Relaxed point defects in SbOF3 (P21/m)

Each is one defect in a periodic cell, named by the atoms that it adds and removes. Nearby atoms may have rearranged, and its site needn't be the most stable one. Unless it was free, the lattice is the bulk crystal's, which may come from another functional.

One F vacancy (F35O12Sb12, charge -1), loosely relaxed in r2SCAN+rVV10:
59
Lattice="-5.7918 7.82 0.0346 8.0582 0 5.6571 3.5254 7.82 -5.7264" pbc="T T T"
Sb 2.583 8.801 -4.866
F 1.18 8.81 -3.639
F 1.22 12.663 -3.633
F 3.849 8.782 -3.498
F -1.93 12.845 -3.478
F -0.301 10.771 -2.265
F 5.445 6.725 -2.214
F -0.319 6.78 -2.249
F 5.383 10.821 -2.22
F 2.388 6.934 -2.083
F 2.396 10.652 -2.098
F -3.387 10.987 -2.086
F 2.298 14.666 -2.08
Sb 0.991 2.894 -0.941
Sb 0.955 6.821 -0.897
Sb 6.671 10.696 -0.867
Sb 0.964 10.755 -0.903
Sb 6.709 6.909 -0.846
O 6.309 8.8 -0.661
F 9.46 8.848 -0.66
F 3.689 4.843 -0.613
F -2.086 4.881 -0.58
F -2.135 8.77 -0.634
O 0.574 8.779 -0.593
F 3.615 12.737 -0.597
O 6.398 12.731 -0.583
O 0.599 0.972 -0.511
O 6.481 4.848 -0.522
O 0.664 4.878 -0.502
O 5.197 14.69 0.442
O -0.536 2.926 0.521
F 2.183 2.867 0.508
O -0.566 6.827 0.511
O 5.234 6.752 0.531
F -3.624 6.871 0.538
F 2.19 6.94 0.526
F 7.973 6.901 0.545
F 2.213 10.572 0.51
O -0.57 10.718 0.492
O 5.194 10.834 0.531
F 7.942 10.76 0.52
Sb 4.885 4.866 0.84
Sb -0.954 8.784 0.826
Sb 4.86 12.737 0.815
Sb -0.905 4.86 0.868
Sb 4.433 8.816 1.008
F 3.436 0.955 2.01
F 3.435 4.834 2.015
F 9.246 4.974 2.016
F 5.99 8.804 2.094
F 6.127 4.743 2.225
F 0.359 4.902 2.23
F 0.334 8.783 2.172
F 3.477 8.922 2.759
F 1.921 6.834 3.429
F 7.696 3.04 3.455
F 4.63 6.698 3.542
F 4.527 2.926 3.594
Sb 3.223 6.836 4.76

One O vacancy (F36O11Sb12, charge +2), loosely relaxed in r2SCAN+rVV10:
59
Lattice="-5.7918 7.82 0.0346 8.0582 0 5.6571 3.5254 7.82 -5.7264" pbc="T T T"
Sb 2.564 8.784 -4.898
F 1.194 8.831 -3.661
F 3.857 8.808 -3.564
F 1.139 12.73 -3.637
F -1.888 12.737 -3.439
F 5.466 6.863 -2.199
F 5.416 10.727 -2.195
F 2.447 6.794 -2.096
F -0.15 7.463 -2.071
F -3.413 10.768 -2.093
F 2.388 10.924 -2.144
F 2.346 14.666 -2.113
F -0.172 10.106 -2.04
Sb 0.958 2.857 -0.93
Sb 1.037 6.66 -0.908
Sb 6.771 6.936 -0.881
Sb 6.742 10.772 -0.893
Sb 1.009 10.958 -0.913
F 9.425 8.801 -0.682
O 0.573 0.947 -0.577
O 0.586 4.851 -0.567
O 6.342 4.935 -0.571
F -2.114 4.969 -0.635
F -2.132 8.803 -0.597
F 3.81 8.797 -0.627
O 6.332 12.705 -0.563
F 3.6 4.946 -0.538
O 6.457 8.832 -0.466
F 3.516 12.544 -0.417
F 1.973 10.142 0.436
O -0.583 2.942 0.473
F 2.157 2.912 0.516
F 7.969 6.792 0.545
F -3.645 6.858 0.539
O -0.546 6.932 0.451
F 2.052 7.301 0.503
O -0.584 10.704 0.464
F 8.008 10.84 0.488
O 5.172 14.644 0.458
O 5.241 6.84 0.551
O 5.249 10.763 0.578
Sb -0.996 4.872 0.852
Sb 4.811 4.912 0.894
Sb 4.879 8.816 0.908
Sb 4.85 12.711 0.908
Sb -1.169 8.806 0.993
F 3.393 4.876 2.092
F 9.264 4.947 2.148
F 0.332 4.975 2.141
F 3.455 8.807 2.11
F 3.24 0.954 2.165
F 6.156 4.786 2.164
F 0.267 8.813 2.158
F 6.14 8.77 2.266
F 7.744 2.943 3.378
F 1.903 6.827 3.427
F 4.564 2.911 3.536
F 4.592 6.796 3.541
Sb 3.187 6.809 4.77

One O vacancy (F36O11Sb12, charge +1, atomic moments summing to 0.8 μB), loosely relaxed in r2SCAN+rVV10:
59
Lattice="-5.7918 7.82 0.0346 8.0582 0 5.6571 3.5254 7.82 -5.7264" pbc="T T T"
Sb 2.571 8.78 -4.892
F 1.19 8.822 -3.66
F 1.132 12.67 -3.627
F 3.856 8.787 -3.549
F -1.891 12.741 -3.452
F 5.462 6.889 -2.231
F 5.429 10.733 -2.215
F 2.399 6.818 -2.087
F -0.201 7.383 -2.064
F -0.29 10.236 -2.124
F -3.38 10.774 -2.082
F 2.331 10.871 -2.11
F 2.359 14.64 -2.134
Sb 0.992 2.861 -0.915
Sb 1.014 6.679 -0.851
Sb 6.773 6.923 -0.917
Sb 6.755 10.772 -0.914
Sb 0.918 10.927 -0.902
F 9.435 8.788 -0.68
O 0.599 0.943 -0.558
O 0.609 4.827 -0.571
F -2.128 4.888 -0.619
O 6.35 4.958 -0.597
F -2.244 8.774 -0.58
F 3.781 8.821 -0.637
O 6.352 12.705 -0.574
F 3.549 5.029 -0.52
O 6.451 8.832 -0.512
F 3.556 12.577 -0.468
O -0.574 2.913 0.474
F 2.169 2.921 0.546
O -0.55 6.809 0.501
F 7.972 6.819 0.518
O 5.239 6.87 0.518
F 1.966 10.235 0.475
O -0.633 10.813 0.466
F 7.995 10.805 0.491
O 5.186 14.645 0.457
F -3.645 6.807 0.571
F 2.1 7.216 0.567
O 5.255 10.767 0.552
Sb -0.99 4.839 0.868
Sb 4.8 4.95 0.891
Sb -1.086 8.797 0.935
Sb 4.877 8.823 0.879
Sb 4.859 12.711 0.883
F 3.323 0.954 2.148
F 3.399 4.941 2.119
F 9.266 4.925 2.111
F 3.473 8.831 2.102
F 0.33 4.852 2.181
F 6.155 4.886 2.17
F 0.283 8.823 2.234
F 6.148 8.778 2.226
F 7.782 2.917 3.387
F 1.929 6.834 3.443
F 4.587 2.952 3.533
F 4.622 6.817 3.554
Sb 3.219 6.815 4.781

One Sb vacancy (F36O12Sb11, charge -5), loosely relaxed in r2SCAN+rVV10:
59
Lattice="-5.7918 7.82 0.0346 8.0582 0 5.6571 3.5254 7.82 -5.7264" pbc="T T T"
Sb 2.525 8.741 -4.899
F 1.054 8.711 -3.777
F 3.737 8.715 -3.47
F 1.291 12.62 -3.476
F -1.869 12.769 -3.518
F 5.437 7.102 -2.286
F 5.328 10.821 -2.159
F -0.406 11.047 -2.149
F 2.304 14.674 -2.096
F 2.129 10.464 -1.991
F -3.461 10.801 -1.954
F -0.315 6.274 -1.906
F 2.172 7.01 -1.882
O 0.032 8.703 -1.415
Sb 6.917 10.672 -1.189
F -3.098 8.216 -1.049
Sb 6.683 6.876 -0.906
Sb 0.973 2.933 -0.704
F 3.605 4.99 -0.739
O 6.298 5.019 -0.687
F 9.417 8.811 -0.733
Sb 0.694 10.376 -0.744
F 3.723 12.755 -0.682
Sb 0.773 7.14 -0.599
O 6.472 12.704 -0.625
O 0.486 1.007 -0.49
F 3.638 8.894 -0.526
O 6.381 8.809 -0.442
F -2.07 4.905 -0.335
O 0.756 4.78 -0.214
F 7.954 10.673 0.39
F 2.025 11.097 0.436
O 5.245 14.665 0.431
O 5.088 2.971 0.502
O 5.123 6.915 0.511
F 7.942 6.873 0.504
O 5.26 10.771 0.509
F 2.183 6.717 0.625
F 1.206 8.869 0.626
F 2.225 2.63 0.666
O -0.618 2.886 0.672
Sb 4.841 4.859 0.683
Sb 4.981 12.71 0.71
F -3.725 6.699 0.843
O -0.536 6.806 0.814
Sb 4.881 8.87 0.879
Sb -0.801 4.924 1.051
F 3.361 4.763 1.831
F 9.381 4.924 1.926
F 6.187 5.003 1.989
F 3.503 8.881 2.146
F 6.139 8.805 2.257
F 0.39 4.739 2.481
F 3.861 1.546 3.204
F 4.591 6.185 3.443
F 2.168 6.984 3.521
F 7.761 2.991 3.565
F 4.812 3.671 3.649
Sb 3.547 6.926 4.808

One Sb vacancy (F36O12Sb11, charge -4, atomic moments summing to 0.9 μB), loosely relaxed in r2SCAN+rVV10:
59
Lattice="-5.7918 7.82 0.0346 8.0582 0 5.6571 3.5254 7.82 -5.7264" pbc="T T T"
Sb 2.517 8.741 -4.89
F 1.052 8.711 -3.739
F 3.722 8.754 -3.458
F 1.254 12.595 -3.472
F -1.842 12.772 -3.501
F 5.449 7.052 -2.282
F -0.402 10.924 -2.236
F 5.337 10.81 -2.147
F 2.316 14.614 -2.094
F -0.333 6.423 -2.011
F 2.145 10.476 -1.979
F -3.467 10.813 -1.973
F 2.179 7.051 -1.887
O 0.036 8.737 -1.208
Sb 6.928 10.664 -1.179
F -3.135 8.25 -1.072
Sb 6.698 6.85 -0.907
Sb 0.953 2.93 -0.741
F 3.592 4.992 -0.718
O 6.282 4.954 -0.695
F 9.383 8.796 -0.698
Sb 0.727 10.608 -0.747
F 3.739 12.717 -0.66
Sb 0.808 6.969 -0.6
O 6.485 12.713 -0.619
O 0.46 1.019 -0.494
F 3.665 8.884 -0.515
F -2.075 4.944 -0.361
O 6.411 8.779 -0.421
O 0.714 4.822 -0.286
F 7.981 10.684 0.389
O 5.247 14.669 0.447
O 5.079 2.987 0.485
F 7.937 6.797 0.512
O 5.139 6.882 0.496
F 1.148 8.878 0.496
O 5.307 10.761 0.526
F 2.08 11.074 0.503
F 2.191 2.701 0.649
O -0.629 2.912 0.643
Sb 4.794 4.874 0.736
F 2.219 6.748 0.651
Sb 5.008 12.709 0.726
F -3.713 6.724 0.827
O -0.525 6.797 0.797
Sb 4.911 8.863 0.887
Sb -0.845 4.912 1.052
F 3.311 4.757 1.864
F 9.414 4.933 1.951
F 6.189 4.988 1.985
F 3.511 8.864 2.131
F 6.155 8.746 2.277
F 0.382 4.727 2.448
F 3.877 1.525 3.228
F 4.585 6.21 3.419
F 7.745 3.018 3.533
F 2.147 6.985 3.526
F 4.802 3.676 3.636
Sb 3.537 6.929 4.799

One interstitial F atom (F37O12Sb12, charge -1), loosely relaxed in r2SCAN+rVV10:
61
Lattice="-5.7918 7.82 0.0346 8.0582 0 5.6571 3.5254 7.82 -5.7264" pbc="T T T"
Sb 2.578 8.773 -4.996
F 1.053 8.845 -3.947
F 1.156 12.674 -3.683
F 3.858 8.753 -3.645
F -1.851 12.66 -3.628
F -0.323 6.799 -2.279
F 5.531 10.621 -2.293
F -0.381 10.812 -2.194
F 2.28 10.77 -2.154
F 2.376 14.553 -2.168
F 2.199 5.746 -2.113
F 5.488 6.756 -2.136
F -3.354 10.773 -2.025
F 2.137 8.133 -1.944
Sb 1.084 6.839 -1.058
Sb 6.84 10.692 -0.977
Sb 0.993 2.967 -0.884
Sb 6.86 6.738 -0.878
F 9.525 8.722 -0.852
Sb 0.926 10.619 -0.883
F 3.777 12.594 -0.793
O 6.455 12.666 -0.68
F -2.189 4.847 -0.615
O -5.138 8.78 -0.554
O 0.533 4.872 -0.529
F 3.802 4.945 -0.467
O 0.382 8.75 -0.529
F 3.921 8.659 -0.539
O 6.592 8.719 -0.524
F -2.291 8.817 -0.471
O 0.722 12.611 -0.442
O -0.606 2.897 0.443
O 5.343 10.691 0.435
F 8.051 10.762 0.444
O 5.228 14.613 0.389
F 8.178 6.723 0.457
O -0.633 6.799 0.49
F 2.114 6.851 0.51
F 2.191 10.493 0.488
F 2.137 2.977 0.603
F -3.638 6.789 0.607
O 5.457 6.785 0.647
O -0.575 10.703 0.596
Sb 4.898 12.645 0.708
Sb -0.963 4.886 0.816
Sb -0.999 8.701 0.894
Sb 5.074 8.75 0.91
Sb 5.003 4.819 0.951
F 9.192 4.561 1.728
F 3.42 0.893 2.13
F 3.655 8.771 2.118
F 0.299 4.796 2.188
F 3.59 4.894 2.172
F 0.299 8.714 2.233
F 6.288 4.777 2.289
F 6.34 8.859 2.26
F 7.831 2.867 3.37
F 2.057 6.836 3.38
F 4.689 2.86 3.493
F 4.744 6.84 3.592
Sb 3.295 6.825 4.767

One interstitial O atom (F36O13Sb12, charge -2), loosely relaxed in r2SCAN+rVV10:
61
Lattice="-5.7918 7.82 0.0346 8.0582 0 5.6571 3.5254 7.82 -5.7264" pbc="T T T"
Sb 2.547 8.988 -4.936
F 3.923 8.847 -3.686
F 1.234 8.942 -3.617
F 1.142 12.139 -3.511
F -1.927 12.78 -3.519
F 2.532 6.952 -2.358
F -0.147 6.935 -2.271
F -3.566 10.555 -2.246
F 5.391 10.71 -2.194
F 5.558 6.821 -2.13
F -0.317 10.659 -2.081
F 2.413 10.677 -1.94
F 2.558 14.696 -1.678
Sb 0.877 3.043 -1.005
Sb 1.232 6.818 -1.009
Sb 6.677 10.753 -0.854
O 0.955 4.908 -0.812
F 3.781 4.72 -0.723
Sb 6.783 6.787 -0.727
F 3.741 8.845 -0.689
Sb 0.986 10.609 -0.737
F 9.261 8.971 -0.589
F 3.557 12.654 -0.555
O 6.258 12.733 -0.592
O 6.456 4.827 -0.473
F -2.043 5.085 -0.49
F -1.932 8.573 -0.524
O 0.812 8.709 -0.471
O 6.402 8.785 -0.472
F 2.61 6.786 0.289
F 2.123 2.726 0.363
O -0.586 3.097 0.441
O 10.802 6.914 0.358
O 0.002 6.715 0.484
O 5.189 6.785 0.541
F -3.915 6.959 0.488
O -0.507 10.63 0.616
O 5.158 10.754 0.552
F 7.826 10.832 0.613
F 2.23 10.754 0.679
Sb 4.845 4.725 0.823
F 7.881 6.849 0.795
Sb 4.799 8.753 0.85
Sb 4.797 12.753 0.841
Sb -1.124 5.195 1.147
Sb -0.993 8.401 1.093
O -1.914 6.833 1.797
F 3.354 4.768 1.942
F 3.329 8.692 1.988
F 3.555 1.517 2.125
F 9.24 4.904 2.082
F 6.034 8.748 2.24
F 0.305 4.77 2.277
F 6.027 4.924 2.251
F 0.378 8.74 2.315
F 7.606 3.015 3.342
F 1.756 6.731 3.314
F 4.419 6.802 3.51
F 4.601 3.179 3.74
Sb 2.983 6.892 4.697
O 8.43 1.028 4.913

One interstitial O atom (F36O13Sb12, charge -1, atomic moments summing to 0.8 μB), loosely relaxed in r2SCAN+rVV10:
61
Lattice="-5.7918 7.82 0.0346 8.0582 0 5.6571 3.5254 7.82 -5.7264" pbc="T T T"
Sb 2.54 8.915 -4.902
F 3.891 8.849 -3.621
F 1.207 8.884 -3.603
F 1.256 12.184 -3.601
F -1.931 12.726 -3.489
F -0.151 6.905 -2.29
F 2.521 6.877 -2.284
F 5.464 6.806 -2.161
F -3.527 10.658 -2.179
F 5.417 10.739 -2.204
F -0.286 10.709 -2.134
F 2.453 10.684 -1.976
F 2.406 14.632 -1.932
Sb 0.878 2.998 -0.962
Sb 1.18 6.835 -0.981
Sb 6.698 10.751 -0.86
Sb 6.732 6.797 -0.797
Sb 1.014 10.663 -0.794
O 0.448 1.004 -0.659
F 3.732 4.736 -0.679
O 0.69 4.902 -0.634
F 3.69 8.808 -0.646
F 9.314 8.864 -0.613
F 3.585 12.699 -0.558
O 6.301 12.721 -0.556
O 6.426 4.839 -0.499
F -2.109 5.122 -0.518
F -2.028 8.597 -0.511
O 0.767 8.757 -0.498
O 6.374 8.776 -0.515
F 2.127 2.816 0.424
O -0.615 3.03 0.446
F 2.506 6.753 0.358
O 10.87 6.887 0.417
O -0.117 6.821 0.468
O 5.189 6.788 0.54
O 5.156 10.745 0.534
F -3.851 6.915 0.574
F 7.941 6.851 0.631
O -0.511 10.639 0.58
F 7.843 10.756 0.613
F 2.218 10.775 0.652
Sb 4.84 4.753 0.834
Sb 4.806 8.764 0.855
Sb 4.806 12.73 0.86
Sb -0.978 5.082 0.972
Sb -0.94 8.586 1.012
O -1.987 6.844 1.765
F 3.388 4.787 1.999
F 3.365 8.718 2.032
F 3.565 1.511 2.132
F 9.237 4.907 2.095
F 0.378 4.859 2.227
F 6.064 4.893 2.23
F 6.062 8.762 2.225
F 0.374 8.716 2.323
F 7.648 2.961 3.35
F 1.81 6.764 3.388
F 4.486 6.817 3.568
F 4.64 3.152 3.749
Sb 3.055 6.868 4.759

One interstitial Sb atom (F36O12Sb13, charge +5), loosely relaxed in r2SCAN+rVV10:
61
Lattice="-5.7918 7.82 0.0346 8.0582 0 5.6571 3.5254 7.82 -5.7264" pbc="T T T"
F -0.409 14.255 -4.877
Sb 2.607 8.856 -4.812
Sb -0.135 12.709 -3.761
F 1.178 9.074 -3.639
F -2.076 12.719 -3.585
F 3.894 8.61 -3.509
F 1.746 12.795 -3.233
F 5.313 10.591 -2.562
F 5.583 6.272 -2.395
F 2.342 6.891 -2.382
F -0.176 11.336 -2.379
F -0.396 6.859 -2.327
F -3.398 10.702 -2.308
F 2.346 10.671 -2.012
F 2.263 14.94 -2.02
Sb 0.99 6.912 -1.109
Sb 6.426 10.719 -1.114
Sb 1.077 2.845 -1.028
F 3.291 12.763 -0.815
O 0.708 4.871 -0.728
F 3.767 4.964 -0.693
Sb 6.87 6.862 -0.666
F -2.182 8.653 -0.662
O 0.545 8.857 -0.677
Sb 1.091 10.756 -0.658
O 6.095 12.701 -0.739
F 3.6 8.747 -0.58
O 6.314 8.813 -0.563
F 9.504 8.972 -0.607
O -5.12 8.715 -0.456
O 6.521 4.902 -0.388
F -2.281 4.787 0.257
O 4.998 10.79 0.343
F 2.324 2.944 0.359
O -0.494 6.797 0.424
F 2.152 6.839 0.356
O -0.61 10.754 0.41
O 5.052 14.643 0.359
O 5.259 6.847 0.521
O -0.34 2.955 0.556
Sb 4.511 12.734 0.588
F 8.137 6.946 0.687
F 2.306 10.693 0.75
Sb -0.998 8.759 0.771
F 7.563 11.133 0.808
Sb -0.41 4.894 0.886
Sb 4.795 4.869 0.866
Sb 4.75 8.787 0.888
F 3.385 0.9 1.955
F 3.351 4.904 2.039
F 9.18 4.875 2.005
F 0.291 8.859 2.097
F 6.135 8.947 2.108
F 3.446 8.558 2.192
F 6.018 4.803 2.257
F 0.718 4.907 2.326
F 1.699 6.978 3.225
F 7.729 2.793 3.432
F 4.576 3.065 3.878
F 4.585 6.583 3.858
Sb 2.919 6.858 4.584

One interstitial Sb atom (F36O12Sb13, charge +3), loosely relaxed in r2SCAN+rVV10:
61
Lattice="-5.7918 7.82 0.0346 8.0582 0 5.6571 3.5254 7.82 -5.7264" pbc="T T T"
Sb 2.563 8.834 -4.822
Sb -0.247 12.709 -3.786
F 1.174 8.976 -3.589
F 3.883 8.646 -3.533
F -2.369 12.679 -3.481
F 1.881 12.805 -3.221
F 5.354 10.735 -2.402
F 5.611 6.576 -2.28
F -0.408 6.881 -2.273
F 2.309 6.86 -2.342
F -3.515 10.672 -2.303
F -0.148 11.043 -2.272
F 2.426 10.641 -2.036
F 2.365 14.958 -1.993
Sb 0.976 2.869 -1.01
Sb 0.977 6.892 -1.047
Sb 6.548 10.717 -1
F 3.413 12.76 -0.887
Sb 6.824 6.88 -0.766
Sb 1.077 10.746 -0.765
O 0.646 4.875 -0.702
F 3.815 4.89 -0.732
F -2.128 8.666 -0.591
F 3.561 8.716 -0.643
O 0.598 8.828 -0.617
O 6.26 8.798 -0.606
F 9.41 9.01 -0.571
O 0.559 0.939 -0.546
O 6.531 4.9 -0.466
O 6.261 12.699 -0.498
F -2.223 4.841 0.118
F 2.268 2.924 0.339
F 2.205 6.776 0.361
O 4.982 10.773 0.367
O 5.023 14.648 0.395
O -0.455 6.823 0.495
O 5.231 6.838 0.493
O -0.546 10.745 0.462
O -0.404 2.949 0.58
F 8.041 6.968 0.643
F 7.636 10.784 0.633
Sb 4.48 12.715 0.635
F -3.899 6.775 0.697
F 2.282 10.699 0.662
Sb 4.855 4.87 0.834
Sb -0.929 8.78 0.836
Sb 4.708 8.776 0.829
Sb -0.475 4.897 0.943
F 8.962 4.903 1.9
F 3.451 0.998 2.017
F 3.407 4.867 1.988
F 3.361 8.596 2.096
F 6.052 8.899 2.104
F 0.879 4.897 2.174
F 6.085 4.854 2.222
F 0.36 8.833 2.166
F 7.632 2.87 3.439
F 1.816 6.823 3.353
F 4.568 3.056 3.729
F 4.588 6.662 3.733
Sb 3.041 6.852 4.726

One interstitial Sb atom (F36O12Sb13, charge +4, atomic moments summing to 0.9 μB), loosely relaxed in r2SCAN+rVV10:
61
Lattice="-5.7918 7.82 0.0346 8.0582 0 5.6571 3.5254 7.82 -5.7264" pbc="T T T"
F -0.44 14.375 -4.993
Sb 2.594 8.845 -4.812
Sb -0.157 12.713 -3.774
F 1.176 9.037 -3.618
F -2.178 12.71 -3.586
F 3.884 8.595 -3.509
F 1.845 12.809 -3.216
F 5.341 10.59 -2.505
F 5.618 6.419 -2.333
F -0.386 6.84 -2.292
F 2.338 6.868 -2.35
F -3.424 10.715 -2.282
F -0.151 11.2 -2.33
F 2.387 10.648 -2.013
F 2.323 14.966 -1.989
Sb 0.995 6.897 -1.066
Sb 6.474 10.723 -1.063
Sb 1.059 2.853 -0.995
F 3.287 12.765 -0.837
O 0.715 4.868 -0.682
F 3.783 4.944 -0.712
Sb 6.837 6.87 -0.717
O 0.558 8.84 -0.658
Sb 1.067 10.755 -0.717
O 6.099 12.702 -0.71
F -2.163 8.635 -0.644
F 3.577 8.724 -0.605
O 6.291 8.808 -0.572
F 9.473 9.029 -0.585
O 0.644 0.913 -0.491
O 6.511 4.9 -0.418
F -2.22 4.794 0.199
O 4.964 10.785 0.336
F 2.338 2.92 0.368
F 2.182 6.828 0.38
O -0.604 10.746 0.417
O 5.01 14.65 0.358
O -0.463 6.805 0.466
O 5.241 6.845 0.515
O -0.329 2.949 0.601
Sb 4.482 12.728 0.588
F 8.078 6.953 0.669
F 2.263 10.693 0.712
F 7.549 11.001 0.677
Sb -0.977 8.764 0.791
Sb -0.411 4.893 0.939
Sb 4.816 4.869 0.852
Sb 4.731 8.788 0.86
F 3.394 0.884 1.959
F 3.366 4.892 2.011
F 9.101 4.879 1.971
F 0.298 8.867 2.129
F 6.1 8.945 2.104
F 6.036 4.81 2.245
F 3.417 8.612 2.16
F 0.819 4.917 2.296
F 1.752 6.988 3.277
F 7.712 2.833 3.461
F 4.558 3.053 3.78
F 4.571 6.617 3.771
Sb 2.966 6.85 4.648

F in place of one Sb atom (F37O12Sb11, charge +2), loosely relaxed in r2SCAN+rVV10:
60
Lattice="-5.7918 7.82 0.0346 8.0582 0 5.6571 3.5254 7.82 -5.7264" pbc="T T T"
Sb 2.486 8.692 -4.855
F 1.066 8.722 -3.654
F 1.031 12.6 -3.659
F -1.898 12.529 -3.569
F 3.732 8.767 -3.478
F 5.427 6.793 -2.329
F 2.349 10.82 -2.264
F 5.268 10.871 -2.253
F 2.431 6.615 -2.185
F 2.319 14.557 -2.204
F -0.391 6.81 -2.059
F -0.435 10.637 -2.094
F -3.135 10.086 -1.608
Sb 6.811 10.626 -1.239
Sb 6.729 6.767 -1.002
Sb 1.039 10.669 -0.959
Sb 1.087 6.843 -0.934
F 3.625 8.747 -0.707
O 0.863 8.754 -0.736
F 9.431 8.762 -0.702
F -2.275 8.93 -0.66
F 3.611 12.643 -0.658
O 6.353 12.665 -0.65
Sb 1.021 2.884 -0.608
F 3.698 4.564 -0.563
F -2.067 5.108 -0.583
O 6.35 8.71 -0.577
O 0.571 12.613 -0.572
O 0.558 0.954 -0.441
O 0.629 4.901 -0.4
F 7.924 10.67 0.276
O 5.148 6.79 0.382
O 5.213 10.673 0.368
O -0.651 2.905 0.543
F 7.901 6.776 0.461
F 2.186 10.726 0.516
O 5.159 14.587 0.476
F -3.716 6.803 0.609
F 2.187 6.846 0.571
O -0.494 6.92 0.723
F -1.408 7.965 0.716
O -0.54 10.656 0.661
Sb 4.856 12.605 0.746
Sb 4.806 8.755 0.757
F 2.158 2.907 0.856
Sb -1.034 4.815 0.927
Sb 4.858 4.917 0.883
F 5.809 2.222 1.748
F 9.301 4.785 1.994
F 3.378 5.116 1.983
F 3.429 8.805 2.002
F 6.248 4.953 2.113
F 6.113 8.724 2.092
F 0.266 4.994 2.237
F 3.839 1.519 3.135
F 8.25 2.985 3.401
F 1.882 6.916 3.472
F 4.633 3.73 3.552
F 4.594 6.916 3.58
Sb 3.188 6.803 4.793

F in place of one Sb atom (F37O12Sb11, charge -2), loosely relaxed in r2SCAN+rVV10:
60
Lattice="-5.7918 7.82 0.0346 8.0582 0 5.6571 3.5254 7.82 -5.7264" pbc="T T T"
Sb 2.493 8.804 -4.833
F 1.217 12.742 -3.67
F 1.077 8.75 -3.628
F -1.927 12.762 -3.613
F 3.726 8.683 -3.436
F 5.542 6.93 -2.257
F 5.555 10.656 -2.272
F -0.3 6.674 -2.161
F -0.392 10.764 -2.19
F 2.336 3.717 -2.142
F 2.412 6.621 -2.131
F 2.234 10.812 -2.099
F 2.408 14.618 -2.07
F -3.167 9.305 -1.211
Sb 1.292 2.81 -0.878
Sb 1.047 6.817 -0.874
Sb 6.799 6.787 -0.884
Sb 6.778 10.77 -0.87
O 0.905 8.686 -0.808
Sb 0.871 10.572 -0.812
F 3.653 12.628 -0.721
F -2.119 4.927 -0.56
O 6.471 4.881 -0.572
F 3.737 8.719 -0.616
F 9.347 8.862 -0.625
O 6.324 12.711 -0.616
O 0.648 4.824 -0.463
F 3.708 4.989 -0.513
O 6.471 8.801 -0.545
O 0.473 0.941 -0.419
F -1.528 7.622 -0.002
O 5.063 14.64 0.44
O 5.303 6.827 0.531
F 8.023 6.877 0.536
O -0.538 10.74 0.539
F 2.203 10.692 0.537
O 5.206 10.735 0.483
O -0.578 2.878 0.61
O -0.509 6.839 0.622
F 2.152 6.79 0.649
F 7.929 10.821 0.61
F -3.795 6.81 0.709
F 2.13 2.978 0.788
Sb -0.89 4.769 0.85
Sb 4.919 8.755 0.832
Sb 4.764 12.693 0.782
Sb 4.975 4.779 0.857
F 9.079 4.937 1.857
F 3.584 4.906 2.108
F 3.53 8.814 2.072
F 4.079 1.108 2.215
F 6.242 4.936 2.224
F 0.354 4.985 2.229
F 6.21 8.823 2.169
F -0.318 8.846 2.363
F 1.946 6.915 3.443
F 7.944 2.785 3.537
F 4.698 3.086 3.703
F 4.601 6.785 3.681
Sb 3.163 6.869 4.857

F in place of one Sb atom (F37O12Sb11, charge -4), loosely relaxed in r2SCAN+rVV10:
60
Lattice="-5.7918 7.82 0.0346 8.0582 0 5.6571 3.5254 7.82 -5.7264" pbc="T T T"
Sb 2.631 8.768 -4.802
F 1.146 8.841 -3.679
F 1.373 12.596 -3.717
F -1.931 12.827 -3.499
F 3.787 8.606 -3.344
F 5.606 7.045 -2.356
F -0.367 10.884 -2.368
F -0.404 6.567 -2.28
F -3.457 11.243 -2.336
F 2.21 6.741 -2.177
F 5.308 10.68 -2.146
F 2.431 14.625 -2.064
F 2.255 10.767 -2.031
F -3.012 9.267 -1.101
Sb 6.833 10.692 -1.071
O 0.573 8.727 -0.979
Sb 1.403 2.755 -0.853
Sb 0.831 6.844 -0.892
Sb 6.784 6.876 -0.915
Sb 0.763 10.596 -0.892
F 3.661 5.024 -0.812
O 6.417 4.952 -0.685
F -1.89 4.53 -0.608
F 9.535 8.827 -0.627
F 3.652 8.852 -0.566
F 3.614 12.61 -0.599
O 0.855 4.701 -0.526
O 6.268 12.648 -0.508
O 6.357 8.79 -0.414
O 0.643 0.828 -0.343
O -0.537 6.6 0.444
O 5.187 6.852 0.422
F 7.952 10.735 0.431
O -0.712 10.838 0.359
F 7.978 6.898 0.536
F 2.149 6.997 0.46
O 5.113 14.601 0.524
F 1.982 10.648 0.57
O 5.218 10.716 0.594
O -0.331 2.801 0.676
Sb 4.837 4.878 0.658
F -3.61 6.668 0.654
F 2.315 2.947 0.792
Sb -0.688 4.741 0.829
Sb 4.85 8.785 0.875
Sb 4.787 12.625 0.872
F -1.421 8.644 1.378
F 3.364 5.196 1.757
F -0.089 8.723 1.82
F 9.068 4.94 1.908
F 6.107 4.941 2.038
F 3.455 8.744 2.117
F 0.496 4.807 2.289
F 6.1 8.67 2.256
F 4.18 1.62 3.542
F 1.949 6.862 3.523
F 7.989 2.624 3.628
F 4.346 4.001 3.581
F 4.593 6.725 3.676
Sb 3.2 6.74 4.914
